Relaxed structures: Cmcm ZrSi2(010) on I4/mmm Ba3In2O6(001)

5 cells of ZrSi2(010) on 4 of Ba3In2O6(001), with [201] along [010]; the film is strained by +2.4% and +1.8% in the plane and −1.3% along its normal. The learned potential PET-MAD placed the film on the substrate, for up to three pairs of terminations. DFT then relaxed up to 6 Å on each side of the interface, with the rest of the substrate held and the rest of the film rigid, and the same atoms of each slab alone.

The interface (36 Ba, 24 In, 72 O, 40 Si and 20 Zr atoms), relaxed in r2SCAN+rVV10:
192
Lattice="8.3855 0 0 0 8.3855 0 0 0 60.48" pbc="T T F"
O 2.092 2.101 7.81
O 6.285 2.101 7.81
O 2.092 6.294 7.81
O 6.285 6.294 7.81
Ba 0.002 4.19 8.131
Ba 4.194 4.19 8.131
Ba 0.002 8.383 8.131
Ba 4.194 8.383 8.131
In 2.096 2.098 9.869
In 6.289 2.098 9.869
In 2.096 6.29 9.869
In 6.289 6.29 9.869
O 2.096 0.001 10.27
O 6.288 0.001 10.27
O -0.001 2.096 10.267
O 4.192 2.096 10.267
O 2.096 4.193 10.27
O 6.288 4.193 10.27
O -0.001 6.288 10.267
O 4.192 6.288 10.267
Ba 4.192 4.191 12.078
Ba 8.384 4.191 12.078
Ba 4.192 8.384 12.078
Ba 8.384 8.384 12.078
O 2.096 0 13.892
O 6.289 0 13.892
O 0 2.096 13.892
O 4.193 2.096 13.892
O 2.096 4.193 13.892
O 6.289 4.193 13.892
O 0 6.289 13.892
O 4.193 6.289 13.892
In 2.096 2.096 14.286
In 6.289 2.096 14.286
In 2.096 6.289 14.286
In 6.289 6.289 14.286
Ba 0 0 16.03
Ba 4.193 0 16.03
Ba 0 4.193 16.03
Ba 4.193 4.193 16.03
O 2.096 2.096 16.368
O 6.289 2.096 16.368
O 2.096 6.289 16.368
O 6.289 6.289 16.368
O 0 0 18.576
O 4.193 0 18.576
O 0 4.193 18.576
O 4.193 4.193 18.576
Ba 2.096 2.096 18.914
Ba 6.289 2.096 18.914
Ba 2.096 6.289 18.914
Ba 6.289 6.289 18.914
In 0 0 20.658
In 4.193 0 20.658
In 0 4.193 20.658
In 4.193 4.193 20.658
O 2.096 0 21.052
O 6.289 0 21.052
O 0 2.096 21.052
O 4.193 2.096 21.052
O 2.096 4.193 21.052
O 6.289 4.193 21.052
O 0 6.289 21.052
O 4.193 6.289 21.052
Ba 2.096 2.096 22.858
Ba 6.289 2.096 22.858
Ba 2.096 6.289 22.858
Ba 6.289 6.289 22.858
O 2.096 0 24.664
O 6.289 0 24.664
O 0 2.096 24.664
O 4.193 2.096 24.664
O 2.096 4.193 24.664
O 6.289 4.193 24.664
O 0 6.289 24.664
O 4.193 6.289 24.664
In 0 0 25.058
In 4.193 0 25.058
In 0 4.193 25.058
In 4.193 4.193 25.058
Ba 2.096 2.096 26.803
Ba 6.289 2.096 26.803
Ba 2.096 6.289 26.803
Ba 6.289 6.289 26.803
O 0 0 27.14
O 4.193 0 27.14
O 0 4.193 27.14
O 4.193 4.193 27.14
O 2.096 2.096 29.349
O 6.289 2.096 29.349
O 2.096 6.289 29.349
O 6.289 6.289 29.349
Ba 0 0 29.686
Ba 4.193 0 29.686
Ba 0 4.193 29.686
Ba 4.193 4.193 29.686
In 2.096 2.096 31.431
In 6.289 2.096 31.431
In 2.096 6.289 31.431
In 6.289 6.289 31.431
O 2.096 0 31.825
O 6.289 0 31.825
O 0 2.096 31.825
O 4.193 2.096 31.825
O 2.096 4.193 31.825
O 6.289 4.193 31.825
O 0 6.289 31.825
O 4.193 6.289 31.825
Ba 4.198 4.204 33.566
Ba 8.376 4.201 33.585
Ba 4.197 8.371 33.564
Ba 8.375 8.381 33.556
O 8.336 2.103 35.347
O 4.231 2.088 35.436
O 2.107 4.24 35.394
O 2.077 8.335 35.42
In 2.088 2.109 35.515
O 4.169 6.306 35.47
O 6.312 8.381 35.547
O 6.276 4.177 35.599
In 6.295 2.095 35.719
In 6.273 6.274 35.748
O 0 6.253 35.772
In 2.095 6.276 35.768
Ba 0.111 0.136 37.395
Ba 4.099 0.12 37.423
Ba 4.117 4.086 37.478
O 1.997 2.134 37.57
Ba 0.172 4.015 37.626
O 5.879 6.255 37.851
O 6.327 1.998 37.983
O 2.191 6.159 38.104
Si 6.212 6.31 39.459
Si 6.314 1.999 39.68
Si 2.002 6.466 39.745
Si 3.877 2.381 40.331
Si 8.174 7.086 40.444
Si 2.836 0.167 40.534
Si 6.781 4.264 40.546
Si 0.049 1.086 40.584
Si 5.229 8.148 40.571
Si 2.749 4.418 40.989
Zr 0.179 5.158 42.522
Zr 1.896 1.812 42.555
Zr 5.16 3.503 42.644
Zr 3.57 6.869 42.6
Zr 6.963 0.07 42.676
Si 7.734 2.632 43.197
Si 4.422 0.989 43.283
Si 6.048 5.984 43.285
Si 1.081 7.673 43.293
Si 2.687 4.348 43.373
Si 0.193 0.98 44.836
Si 3.547 2.657 44.836
Si 6.902 4.334 44.836
Si 1.87 6.011 44.836
Si 5.224 7.688 44.836
Zr 2.707 0.141 45.609
Zr 6.061 1.819 45.609
Zr 1.03 3.496 45.609
Zr 4.384 5.173 45.609
Zr 7.739 6.85 45.609
Si 6.897 0.14 47.723
Si 4.385 0.979 47.728
Si 1.866 1.817 47.723
Si 7.739 2.656 47.728
Si 5.22 3.494 47.723
Si 2.708 4.333 47.728
Si 0.189 5.171 47.723
Si 6.062 6.01 47.728
Si 3.543 6.848 47.723
Si 1.031 7.687 47.728
Zr 0.19 0.981 49.819
Zr 3.544 2.658 49.819
Zr 6.898 4.335 49.819
Zr 1.867 6.012 49.819
Zr 5.221 7.689 49.819
Si 2.707 0.141 50.691
Si 6.061 1.818 50.691
Si 1.03 3.495 50.691
Si 4.384 5.172 50.691
Si 7.738 6.849 50.691
Si 6.894 0.142 52.38
Si 1.863 1.819 52.38
Si 5.217 3.496 52.38
Si 0.185 5.173 52.38
Si 3.54 6.851 52.38
Zr 4.379 0.98 52.687
Zr 7.733 2.657 52.687
Zr 2.702 4.334 52.687
Zr 6.056 6.011 52.687
Zr 1.024 7.688 52.687

The strained slab of Cmcm ZrSi2(010) alone (40 Si and 20 Zr atoms), relaxed in r2SCAN+rVV10:
60
Lattice="8.3855 0 0 0 8.3855 0 0 0 28" pbc="T T F"
Si 6.203 6.471 7.068
Si 3.858 2.303 8.108
Si 1.904 6.285 8.47
Si 8.037 7.093 8.491
Si 5.227 7.962 8.635
Si 2.909 0.075 8.798
Si 0.05 1.034 8.82
Si 6.158 1.778 8.866
Si 2.756 4.217 9.247
Si 6.163 5.653 9.291
Zr 1.903 1.818 10.759
Zr 5.219 3.473 10.833
Zr 0.249 5.247 10.826
Zr 3.573 6.805 10.88
Zr 6.906 0.071 10.964
Si 4.394 0.956 11.526
Si 7.772 2.663 11.489
Si 1.071 7.699 11.547
Si 2.72 4.307 11.665
Si 6.074 5.98 11.684
Si 0.213 0.973 13.097
Si 3.568 2.65 13.097
Si 6.922 4.327 13.097
Si 1.891 6.004 13.097
Si 5.245 7.681 13.097
Zr 2.728 0.135 13.87
Zr 6.082 1.812 13.87
Zr 1.05 3.489 13.87
Zr 4.405 5.166 13.87
Zr 7.759 6.843 13.87
Si 6.918 0.133 15.984
Si 4.405 0.972 15.989
Si 1.886 1.81 15.984
Si 7.759 2.649 15.989
Si 5.241 3.487 15.984
Si 2.728 4.326 15.989
Si 0.209 5.164 15.984
Si 6.082 6.003 15.989
Si 3.563 6.841 15.984
Si 1.051 7.68 15.989
Zr 0.21 0.974 18.081
Zr 3.564 2.651 18.081
Zr 6.918 4.328 18.081
Zr 1.887 6.005 18.081
Zr 5.241 7.682 18.081
Si 2.727 0.134 18.952
Si 6.081 1.811 18.952
Si 1.05 3.488 18.952
Si 4.404 5.165 18.952
Si 7.758 6.842 18.952
Si 6.914 0.135 20.641
Si 1.883 1.812 20.641
Si 5.237 3.489 20.641
Si 0.206 5.166 20.641
Si 3.56 6.843 20.641
Zr 4.399 0.973 20.949
Zr 7.753 2.65 20.949
Zr 2.722 4.327 20.949
Zr 6.076 6.004 20.949
Zr 1.045 7.681 20.949

The interface (36 Ba, 24 In, 72 O, 40 Si and 20 Zr atoms), relaxed in r2SCAN+rVV10:
192
Lattice="8.3855 0 0 0 8.3855 0 0 0 60.48" pbc="T T F"
O 2.092 2.101 7.897
O 6.285 2.101 7.897
O 2.092 6.294 7.897
O 6.285 6.294 7.897
Ba 0.002 4.19 8.219
Ba 4.194 4.19 8.219
Ba 0.002 8.383 8.219
Ba 4.194 8.383 8.219
In 2.096 2.098 9.956
In 6.289 2.098 9.956
In 2.096 6.29 9.956
In 6.289 6.29 9.956
O 2.096 0.001 10.357
O 6.288 0.001 10.357
O -0.001 2.096 10.354
O 4.192 2.096 10.354
O 2.096 4.193 10.357
O 6.288 4.193 10.357
O -0.001 6.288 10.354
O 4.192 6.288 10.354
Ba 4.192 4.191 12.165
Ba 8.384 4.191 12.165
Ba 4.192 8.384 12.165
Ba 8.384 8.384 12.165
O 2.096 0 13.979
O 6.289 0 13.979
O 0 2.096 13.979
O 4.193 2.096 13.979
O 2.096 4.193 13.979
O 6.289 4.193 13.979
O 0 6.289 13.979
O 4.193 6.289 13.979
In 2.096 2.096 14.373
In 6.289 2.096 14.373
In 2.096 6.289 14.373
In 6.289 6.289 14.373
Ba 0 0 16.117
Ba 4.193 0 16.117
Ba 0 4.193 16.117
Ba 4.193 4.193 16.117
O 2.096 2.096 16.455
O 6.289 2.096 16.455
O 2.096 6.289 16.455
O 6.289 6.289 16.455
O 0 0 18.663
O 4.193 0 18.663
O 0 4.193 18.663
O 4.193 4.193 18.663
Ba 2.096 2.096 19.001
Ba 6.289 2.096 19.001
Ba 2.096 6.289 19.001
Ba 6.289 6.289 19.001
In 0 0 20.745
In 4.193 0 20.745
In 0 4.193 20.745
In 4.193 4.193 20.745
O 2.096 0 21.139
O 6.289 0 21.139
O 0 2.096 21.139
O 4.193 2.096 21.139
O 2.096 4.193 21.139
O 6.289 4.193 21.139
O 0 6.289 21.139
O 4.193 6.289 21.139
Ba 2.096 2.096 22.945
Ba 6.289 2.096 22.945
Ba 2.096 6.289 22.945
Ba 6.289 6.289 22.945
O 2.096 0 24.751
O 6.289 0 24.751
O 0 2.096 24.751
O 4.193 2.096 24.751
O 2.096 4.193 24.751
O 6.289 4.193 24.751
O 0 6.289 24.751
O 4.193 6.289 24.751
In 0 0 25.145
In 4.193 0 25.145
In 0 4.193 25.145
In 4.193 4.193 25.145
Ba 2.096 2.096 26.89
Ba 6.289 2.096 26.89
Ba 2.096 6.289 26.89
Ba 6.289 6.289 26.89
O 0 0 27.228
O 4.193 0 27.228
O 0 4.193 27.228
O 4.193 4.193 27.228
O 2.096 2.096 29.436
O 6.289 2.096 29.436
O 2.096 6.289 29.436
O 6.289 6.289 29.436
Ba 0 0 29.773
Ba 4.193 0 29.773
Ba 0 4.193 29.773
Ba 4.193 4.193 29.773
In 2.096 2.096 31.518
In 6.289 2.096 31.518
In 2.096 6.289 31.518
In 6.289 6.289 31.518
O 2.096 0 31.912
O 6.289 0 31.912
O 0 2.096 31.912
O 4.193 2.096 31.912
O 2.096 4.193 31.912
O 6.289 4.193 31.912
O 0 6.289 31.912
O 4.193 6.289 31.912
Ba 0.002 0 33.638
Ba 4.191 0.004 33.612
Ba 8.382 4.195 33.625
Ba 4.196 4.189 33.664
In 6.328 2.089 35.093
In 2.066 6.29 35.057
O 4.171 2.067 35.636
O 4.21 6.33 35.628
O 2.077 4.126 35.655
O 6.302 4.266 35.669
O 8.332 6.345 35.946
O 2.042 8.384 35.923
O 6.347 0.005 35.972
O 0.051 2.03 36.01
In 2.137 2.088 35.979
In 6.243 6.306 35.97
Ba 4.184 0.013 37.417
Ba 8.383 4.192 37.449
Ba 4.176 4.223 37.571
Ba 0.029 8.341 37.568
O 2.885 1.994 38.556
O 5.478 6.449 38.578
O 6.36 3.144 38.732
O 1.971 5.408 38.703
Zr 3.175 1.825 40.473
Zr 5.18 6.669 40.483
Zr 6.626 3.336 40.587
Zr 1.725 5.189 40.565
Zr 8.367 0.07 40.998
Si 5.784 0.847 41.294
Si 0.781 2.637 41.273
Si 7.58 5.887 41.287
Si 2.566 7.664 41.294
Si 4.168 4.252 41.366
Si 1.679 0.931 42.89
Si 4.978 2.549 42.879
Si 8.372 4.258 42.927
Si 3.37 5.963 42.877
Si 6.672 7.586 42.896
Zr 4.175 0.064 43.682
Zr 7.518 1.753 43.676
Zr 2.5 3.438 43.676
Zr 5.852 5.076 43.676
Zr 0.834 6.764 43.677
Si 8.367 0.064 45.79
Si 5.854 0.903 45.795
Si 3.336 1.741 45.79
Si 0.823 2.58 45.795
Si 6.69 3.418 45.79
Si 4.177 4.258 45.795
Si 1.658 5.095 45.79
Si 7.531 5.935 45.795
Si 5.013 6.772 45.79
Si 2.5 7.612 45.795
Zr 1.659 0.904 47.911
Zr 5.013 2.581 47.911
Zr 8.367 4.258 47.911
Zr 3.336 5.935 47.911
Zr 6.69 7.612 47.911
Si 4.176 0.064 48.683
Si 7.53 1.741 48.683
Si 2.499 3.418 48.683
Si 5.853 5.095 48.683
Si 0.822 6.772 48.683
Si 8.369 0.064 50.229
Si 3.338 1.742 50.229
Si 6.692 3.419 50.229
Si 1.661 5.096 50.229
Si 5.015 6.773 50.229
Zr 5.852 0.901 50.945
Zr 0.821 2.578 50.945
Zr 4.175 4.255 50.945
Zr 7.529 5.932 50.945
Zr 2.498 7.609 50.945
Si 4.177 0.055 53.091
Si 1.657 0.907 53.088
Si 7.531 1.732 53.091
Si 5.011 2.584 53.088
Si 2.5 3.409 53.091
Si 8.365 4.261 53.088
Si 5.854 5.086 53.091
Si 3.334 5.938 53.088
Si 0.823 6.763 53.091
Si 6.688 7.615 53.088

The strained slab of Cmcm ZrSi2(010) alone (40 Si and 20 Zr atoms), relaxed in r2SCAN+rVV10:
60
Lattice="8.3855 0 0 0 8.3855 0 0 0 25.6" pbc="T T F"
Zr 0.007 0.107 6.65
Zr 3.361 1.784 6.65
Zr 6.715 3.462 6.65
Zr 1.684 5.139 6.65
Zr 5.038 6.816 6.65
Si 5.877 0.946 6.974
Si 0.846 2.623 6.974
Si 4.2 4.3 6.974
Si 7.554 5.977 6.974
Si 2.523 7.654 6.974
Si 1.685 0.946 8.671
Si 5.039 2.623 8.671
Si 0.008 4.3 8.671
Si 3.362 5.977 8.671
Si 6.716 7.654 8.671
Zr 4.201 0.107 9.534
Zr 7.555 1.784 9.534
Zr 2.524 3.462 9.534
Zr 5.878 5.139 9.534
Zr 0.847 6.816 9.534
Si 0.007 0.106 11.63
Si 5.88 0.945 11.635
Si 3.361 1.783 11.63
Si 0.848 2.622 11.635
Si 6.715 3.46 11.63
Si 4.202 4.299 11.635
Si 1.684 5.137 11.63
Si 7.557 5.977 11.635
Si 5.038 6.814 11.63
Si 2.525 7.654 11.635
Zr 1.684 0.946 13.751
Zr 5.038 2.623 13.751
Zr 0.007 4.3 13.751
Zr 3.361 5.977 13.751
Zr 6.716 7.654 13.751
Si 4.201 0.106 14.522
Si 7.555 1.783 14.522
Si 2.524 3.46 14.522
Si 5.878 5.137 14.522
Si 0.847 6.814 14.522
Si 0.009 0.106 16.069
Si 3.363 1.783 16.069
Si 6.717 3.461 16.069
Si 1.686 5.138 16.069
Si 5.04 6.815 16.069
Zr 5.877 0.943 16.785
Zr 0.846 2.62 16.785
Zr 4.2 4.297 16.785
Zr 7.554 5.974 16.785
Zr 2.523 7.651 16.785
Si 4.202 0.097 18.93
Si 1.683 0.949 18.927
Si 7.556 1.774 18.93
Si 5.037 2.626 18.927
Si 2.525 3.451 18.93
Si 0.005 4.303 18.927
Si 5.879 5.128 18.93
Si 3.36 5.98 18.927
Si 0.848 6.805 18.93
Si 6.714 7.657 18.927

The interface (36 Ba, 24 In, 72 O, 40 Si and 20 Zr atoms), relaxed in r2SCAN+rVV10:
192
Lattice="8.3855 0 0 0 8.3855 0 0 0 60.48" pbc="T T F"
O 2.092 2.101 7.682
O 6.285 2.101 7.682
O 2.092 6.294 7.682
O 6.285 6.294 7.682
Ba 0.002 4.19 8.003
Ba 4.194 4.19 8.003
Ba 0.002 8.383 8.003
Ba 4.194 8.383 8.003
In 2.096 2.098 9.741
In 6.289 2.098 9.741
In 2.096 6.29 9.741
In 6.289 6.29 9.741
O 2.096 0.001 10.142
O 6.288 0.001 10.142
O -0.001 2.096 10.139
O 4.192 2.096 10.139
O 2.096 4.193 10.142
O 6.288 4.193 10.142
O -0.001 6.288 10.139
O 4.192 6.288 10.139
Ba 4.192 4.191 11.95
Ba 8.384 4.191 11.95
Ba 4.192 8.384 11.95
Ba 8.384 8.384 11.95
O 2.096 0 13.763
O 6.289 0 13.763
O 0 2.096 13.763
O 4.193 2.096 13.763
O 2.096 4.193 13.763
O 6.289 4.193 13.763
O 0 6.289 13.763
O 4.193 6.289 13.763
In 2.096 2.096 14.157
In 6.289 2.096 14.157
In 2.096 6.289 14.157
In 6.289 6.289 14.157
Ba 0 0 15.902
Ba 4.193 0 15.902
Ba 0 4.193 15.902
Ba 4.193 4.193 15.902
O 2.096 2.096 16.239
O 6.289 2.096 16.239
O 2.096 6.289 16.239
O 6.289 6.289 16.239
O 0 0 18.448
O 4.193 0 18.448
O 0 4.193 18.448
O 4.193 4.193 18.448
Ba 2.096 2.096 18.785
Ba 6.289 2.096 18.785
Ba 2.096 6.289 18.785
Ba 6.289 6.289 18.785
In 0 0 20.53
In 4.193 0 20.53
In 0 4.193 20.53
In 4.193 4.193 20.53
O 2.096 0 20.924
O 6.289 0 20.924
O 0 2.096 20.924
O 4.193 2.096 20.924
O 2.096 4.193 20.924
O 6.289 4.193 20.924
O 0 6.289 20.924
O 4.193 6.289 20.924
Ba 2.096 2.096 22.73
Ba 6.289 2.096 22.73
Ba 2.096 6.289 22.73
Ba 6.289 6.289 22.73
O 2.096 0 24.536
O 6.289 0 24.536
O 0 2.096 24.536
O 4.193 2.096 24.536
O 2.096 4.193 24.536
O 6.289 4.193 24.536
O 0 6.289 24.536
O 4.193 6.289 24.536
In 0 0 24.93
In 4.193 0 24.93
In 0 4.193 24.93
In 4.193 4.193 24.93
Ba 2.096 2.096 26.674
Ba 6.289 2.096 26.674
Ba 2.096 6.289 26.674
Ba 6.289 6.289 26.674
O 0 0 27.012
O 4.193 0 27.012
O 0 4.193 27.012
O 4.193 4.193 27.012
O 2.096 2.096 29.22
O 6.289 2.096 29.22
O 2.096 6.289 29.22
O 6.289 6.289 29.22
Ba 0 0 29.558
Ba 4.193 0 29.558
Ba 0 4.193 29.558
Ba 4.193 4.193 29.558
In 2.096 2.096 31.302
In 6.289 2.096 31.302
In 2.096 6.289 31.302
In 6.289 6.289 31.302
O 2.096 0 31.696
O 6.289 0 31.696
O 0 2.096 31.696
O 4.193 2.096 31.696
O 2.096 4.193 31.696
O 6.289 4.193 31.696
O 0 6.289 31.696
O 4.193 6.289 31.696
Ba 0.019 0.008 33.447
Ba 4.173 8.381 33.447
Ba 0.023 4.19 33.45
Ba 4.168 4.199 33.45
O 6.288 0.004 35.17
O 4.149 2.094 35.183
O 0.04 6.298 35.184
O 6.287 4.197 35.25
O 0.042 2.091 35.444
O 4.148 6.302 35.444
In 6.268 2.085 35.517
O 2.095 4.197 35.53
In 6.307 6.309 35.517
O 2.095 0.004 35.737
In 2.134 2.112 35.768
In 2.055 6.282 35.769
Ba 4.4 4.213 37.322
Ba 8.176 4.182 37.321
Ba 4.369 0.031 37.359
Ba 8.206 8.364 37.358
O 6.105 2.041 37.599
O 6.467 6.356 37.599
O 2.602 2.253 37.932
O 1.581 6.146 37.933
Si 2.775 2.453 39.619
Si 1.404 5.951 39.62
Si 6.282 4.204 40.475
Si 7.975 0.886 40.578
Si 4.588 7.52 40.576
Zr 7.127 6.709 40.75
Zr 2.089 0.01 40.845
Zr 5.436 1.698 40.751
Zr 0.433 3.395 40.846
Zr 3.745 5.012 40.847
Si 6.282 0.011 42.89
Si 3.768 0.851 42.901
Si 1.237 1.699 42.906
Si 7.119 2.531 42.903
Si 4.603 3.349 42.891
Si 2.088 4.204 42.899
Si 7.96 5.059 42.891
Si 5.445 5.876 42.903
Si 2.941 6.71 42.907
Si 0.409 7.556 42.901
Zr 7.958 0.85 45.037
Zr 2.927 2.527 45.037
Zr 6.281 4.204 45.037
Zr 1.25 5.881 45.037
Zr 4.604 7.558 45.037
Si 2.09 0.01 45.808
Si 5.444 1.687 45.808
Si 0.413 3.364 45.808
Si 3.767 5.041 45.808
Si 7.121 6.718 45.808
Si 6.285 0.011 47.338
Si 1.254 1.688 47.338
Si 4.608 3.365 47.338
Si 7.962 5.043 47.338
Si 2.931 6.72 47.338
Zr 3.768 0.85 48.111
Zr 7.122 2.527 48.111
Zr 2.091 4.204 48.111
Zr 5.445 5.881 48.111
Zr 0.414 7.558 48.111
Si 2.092 0.016 50.257
Si 7.961 0.85 50.252
Si 5.446 1.693 50.257
Si 2.93 2.527 50.252
Si 0.415 3.37 50.257
Si 6.284 4.204 50.252
Si 3.769 5.047 50.257
Si 1.253 5.881 50.252
Si 7.123 6.724 50.257
Si 4.607 7.558 50.252
Zr 6.281 0.01 52.359
Zr 1.249 1.687 52.359
Zr 4.604 3.364 52.359
Zr 7.958 5.041 52.359
Zr 2.926 6.718 52.359
Si 3.764 0.847 52.842
Si 7.119 2.524 52.842
Si 2.087 4.201 52.842
Si 5.441 5.878 52.842
Si 0.41 7.556 52.842

The strained slab of Cmcm ZrSi2(010) alone (40 Si and 20 Zr atoms), relaxed in r2SCAN+rVV10:
60
Lattice="8.3855 0 0 0 8.3855 0 0 0 25.6" pbc="T T F"
Si 7.951 0.864 6.534
Si 2.921 2.539 6.542
Si 1.241 5.896 6.529
Si 4.596 7.57 6.534
Si 6.273 4.217 6.56
Zr 2.082 0.025 7.017
Zr 5.436 1.7 7.017
Zr 0.406 3.381 7.016
Zr 3.756 5.059 7.017
Zr 7.112 6.737 7.017
Si 6.28 0.032 9.119
Si 3.764 0.866 9.125
Si 1.249 1.708 9.119
Si 7.118 2.543 9.124
Si 4.603 3.386 9.118
Si 2.087 4.22 9.124
Si 7.955 5.063 9.118
Si 5.441 5.896 9.124
Si 2.925 6.74 9.119
Si 0.41 7.574 9.123
Zr 7.955 0.865 11.265
Zr 2.924 2.542 11.265
Zr 6.278 4.22 11.265
Zr 1.247 5.897 11.265
Zr 4.601 7.574 11.265
Si 2.087 0.025 12.037
Si 5.441 1.702 12.037
Si 0.41 3.379 12.037
Si 3.764 5.056 12.037
Si 7.118 6.734 12.037
Si 6.282 0.027 13.567
Si 1.251 1.704 13.567
Si 4.605 3.381 13.567
Si 7.959 5.058 13.567
Si 2.928 6.735 13.567
Zr 3.765 0.866 14.34
Zr 7.119 2.543 14.34
Zr 2.088 4.22 14.34
Zr 5.442 5.897 14.34
Zr 0.411 7.574 14.34
Si 2.089 0.031 16.486
Si 7.958 0.865 16.48
Si 5.443 1.708 16.486
Si 2.927 2.542 16.48
Si 0.412 3.385 16.486
Si 6.281 4.22 16.48
Si 3.766 5.063 16.486
Si 1.25 5.897 16.48
Si 7.12 6.74 16.486
Si 4.604 7.574 16.48
Zr 6.278 0.025 18.588
Zr 1.246 1.702 18.588
Zr 4.601 3.379 18.588
Zr 7.955 5.056 18.588
Zr 2.924 6.734 18.588
Si 3.761 0.863 19.071
Si 7.115 2.54 19.071
Si 2.084 4.217 19.071
Si 5.438 5.894 19.071
Si 0.407 7.571 19.071
